Relaxed surfaces of Y5ThN6 (C2/m)

Miller indices refer to the conventional cell with roughly a = 6.1 Å, b = 10.5 Å, c = 6.1 Å, beta = 109.5°. A slab's termination, or an adsorbate's site, needn't be the most stable one. Unless it was free, the lattice is the bulk crystal's, which may come from another functional.

A (131) slab (30 N, 5 Th and 25 Y atoms), relaxed in r2SCAN:
60
Lattice="7.8251 0 0 3.1235 9.3874 0 0 0 25.5527" pbc="T T F"
Th 6.266 3.129 7.764
N 5.493 0.798 7.9
Y 3.09 1.572 7.924
N 8.591 2.357 7.913
N 3.924 3.911 7.916
Y 1.601 4.724 7.946
N 7.037 5.455 7.914
Y 4.662 6.274 7.932
N 10.164 7.04 7.937
Y 7.849 7.808 7.915
N 5.461 8.606 7.942
Y 10.926 9.347 7.924
N 6.257 3.13 10.174
N 7.809 0.003 10.263
Y 5.495 0.79 10.312
N 3.124 1.578 10.253
Y 8.591 2.351 10.301
Y 3.925 3.907 10.308
N 1.564 4.696 10.262
Y 7.031 5.464 10.299
N 4.693 6.246 10.269
Y 10.15 7.047 10.321
N 7.834 7.816 10.256
Th 5.476 8.603 10.334
N 5.477 0.79 12.736
Y 0 0 12.776
Y 3.128 1.567 12.771
N 0.78 2.343 12.763
Y 6.239 3.137 12.755
N 3.926 3.912 12.777
Th 1.562 4.694 12.776
N 7.022 5.476 12.776
Y 4.709 6.251 12.798
N 2.343 7.044 12.79
Y 7.821 7.821 12.782
N 5.472 8.598 12.816
Th 5.472 0.784 15.219
Y 0.798 2.34 15.232
Y 7.024 5.48 15.245
Y 5.454 8.598 15.241
N 3.114 1.571 15.297
N 6.255 3.141 15.284
Y 3.918 3.923 15.254
N 9.385 4.692 15.291
Y 2.357 7.036 15.251
N 7.824 7.81 15.3
N 3.139 9.385 15.29
N 4.691 6.258 15.379
Y 0.022 0.041 17.629
N 5.488 0.782 17.61
Y 3.099 1.58 17.637
N 0.785 2.348 17.616
Y 6.287 3.114 17.62
N 3.911 3.932 17.639
Y 9.347 4.664 17.607
N 7.025 5.477 17.637
N 2.358 7.031 17.64
Y 7.858 7.816 17.629
N 5.455 8.59 17.653
Th 4.683 6.258 17.788

A (131) slab with N4ThY5 beyond the crystal's formula (28 N, 5 Th and 25 Y atoms), relaxed in r2SCAN:
58
Lattice="7.8251 0 0 3.1235 9.3874 0 0 0 25.5527" pbc="T T F"
Th 6.231 3.123 7.789
Y 0.034 0.094 7.913
N 5.499 0.795 7.901
N 0.783 2.346 7.92
N 3.914 3.906 7.918
Y 1.571 4.588 7.934
N 6.993 5.469 7.907
Y 4.775 6.227 7.918
Y 7.742 7.876 7.891
N 5.509 8.598 7.931
Y 3.126 1.575 7.958
N 7.808 0.001 10.243
N 6.258 3.131 10.177
N 1.564 4.699 10.235
N 7.837 7.817 10.234
Y 5.498 0.78 10.32
N 3.126 1.577 10.27
Y 8.595 2.351 10.341
Y 3.918 3.918 10.32
Y 7.05 5.469 10.305
N 4.691 6.251 10.253
Th 5.46 8.6 10.348
Y 10.148 7.048 10.381
N 5.478 0.789 12.733
Y 0 0 12.776
Y 3.136 1.566 12.771
N 0.778 2.336 12.795
Y 6.234 3.14 12.755
N 3.924 3.915 12.776
Th 1.562 4.694 12.776
N 7.024 5.473 12.777
Y 4.715 6.248 12.798
N 2.346 7.051 12.758
Y 7.813 7.821 12.782
N 5.471 8.599 12.819
Th 5.488 0.787 15.205
Y 0.8 2.339 15.171
Y 3.898 3.918 15.247
Y 7.03 5.47 15.233
Y 2.353 7.036 15.211
Y 5.45 8.607 15.233
N 3.112 1.571 15.318
N 6.258 3.137 15.3
N 1.559 4.688 15.317
N 7.822 7.81 15.283
N 3.14 9.386 15.31
N 4.69 6.256 15.376
N 5.439 0.79 17.622
Y 6.174 3.16 17.635
N 3.956 3.918 17.646
Y 9.378 4.799 17.619
N 7.034 5.482 17.635
N 10.165 7.042 17.633
Y 7.823 7.812 17.595
Y 10.914 9.293 17.64
Y 3.206 1.512 17.662
N 5.449 8.592 17.651
Th 4.718 6.264 17.763

A (131) slab with N4Th2Y8 beyond the crystal's formula (52 N, 10 Th and 48 Y atoms), relaxed in r2SCAN:
110
Lattice="9.8934 0 0 -4.9409 14.8497 0 0 0 25.5527" pbc="T T F"
Th 0.001 9.905 7.827
N 2.475 0.001 7.904
Th 2.485 2.473 7.86
N 2.484 4.991 7.889
Y 0.14 5.186 7.856
Y 4.825 5.172 7.873
N 0.037 7.458 7.934
Y 7.362 7.582 7.949
N -0.014 12.371 7.944
Y -4.851 14.703 7.872
Y -0.075 14.66 7.908
Y 2.518 7.506 7.997
N 4.938 7.45 7.957
N -2.465 9.893 7.953
N 2.47 9.93 7.954
Y 4.949 9.891 7.985
Y -2.479 12.337 7.98
Y 2.497 12.255 7.951
N 4.96 12.404 7.956
N 2.475 2.48 10.128
N 4.975 0.01 10.2
N 9.864 0.035 10.195
N 4.964 4.937 10.193
N -0.012 4.952 10.173
N -0.001 9.905 10.211
Y 2.474 0.017 10.323
Y 4.995 2.467 10.348
Y 2.479 4.945 10.311
Th 7.423 4.877 10.288
N -2.474 7.445 10.269
N 2.479 7.436 10.28
Y -0.014 7.451 10.335
N 4.955 9.893 10.311
N -2.46 12.379 10.276
N 2.47 12.359 10.281
Y 7.421 0.075 10.354
Y -0.046 2.45 10.353
Y 4.965 7.455 10.357
Y -2.462 9.897 10.383
Y 2.466 9.909 10.373
Y 0.023 12.364 10.352
Th 4.933 12.381 10.38
N 7.42 2.487 10.469
N 0.018 2.479 12.689
Y 2.476 2.485 12.727
N 4.938 2.495 12.736
Y 0.006 4.95 12.736
N 2.483 4.934 12.74
N 7.417 4.958 12.718
Y 0 0 12.776
N 2.465 0.008 12.784
Th 4.947 0 12.776
Y 7.416 2.464 12.792
Y 4.947 4.929 12.762
Y -2.47 7.425 12.776
N -0.007 7.426 12.761
Th 2.476 7.425 12.776
N 4.96 7.424 12.792
N -2.464 9.892 12.834
Y 0.005 9.92 12.791
N 2.469 9.916 12.813
Y 4.947 9.9 12.817
Y -2.464 12.385 12.761
N 0.015 12.354 12.816
Y 2.476 12.365 12.826
N 2.488 14.842 12.768
N 4.934 12.37 12.864
N -2.468 12.363 15.084
Th 0.02 2.468 15.172
Y 4.929 2.485 15.2
Y 2.487 4.941 15.18
N -0.002 4.957 15.241
Y 7.415 4.953 15.169
Y -0.012 7.395 15.196
Y 4.966 7.399 15.218
Y 2.473 9.905 15.241
Y -0.042 12.383 15.205
Y 4.999 12.4 15.199
Y -2.468 14.774 15.199
Y 2.479 14.833 15.23
N 2.482 2.49 15.272
N 7.412 2.471 15.276
N 4.953 4.945 15.342
N 2.474 7.414 15.272
N 7.426 7.405 15.284
Th -2.471 9.973 15.265
N -0.012 9.912 15.36
N 4.965 9.898 15.38
N 2.478 12.37 15.425
N -4.912 14.814 15.357
N -0.022 14.839 15.352
N 7.418 -0.001 17.649
Y 5.028 0.19 17.645
N -0.007 2.446 17.597
N 4.967 2.479 17.609
Y 7.432 2.513 17.572
Y 2.455 2.594 17.601
N 2.483 4.919 17.599
Y 0.003 4.958 17.568
N 7.418 4.957 17.6
Y -2.41 7.267 17.604
Y 2.435 7.344 17.556
N 0.014 7.399 17.596
N 4.916 7.391 17.618
Y 9.803 0.147 17.681
Th 4.951 4.944 17.726
Y 0.128 9.678 17.68
Y 4.813 9.664 17.697
N 2.469 9.859 17.664
Th 2.467 12.377 17.692
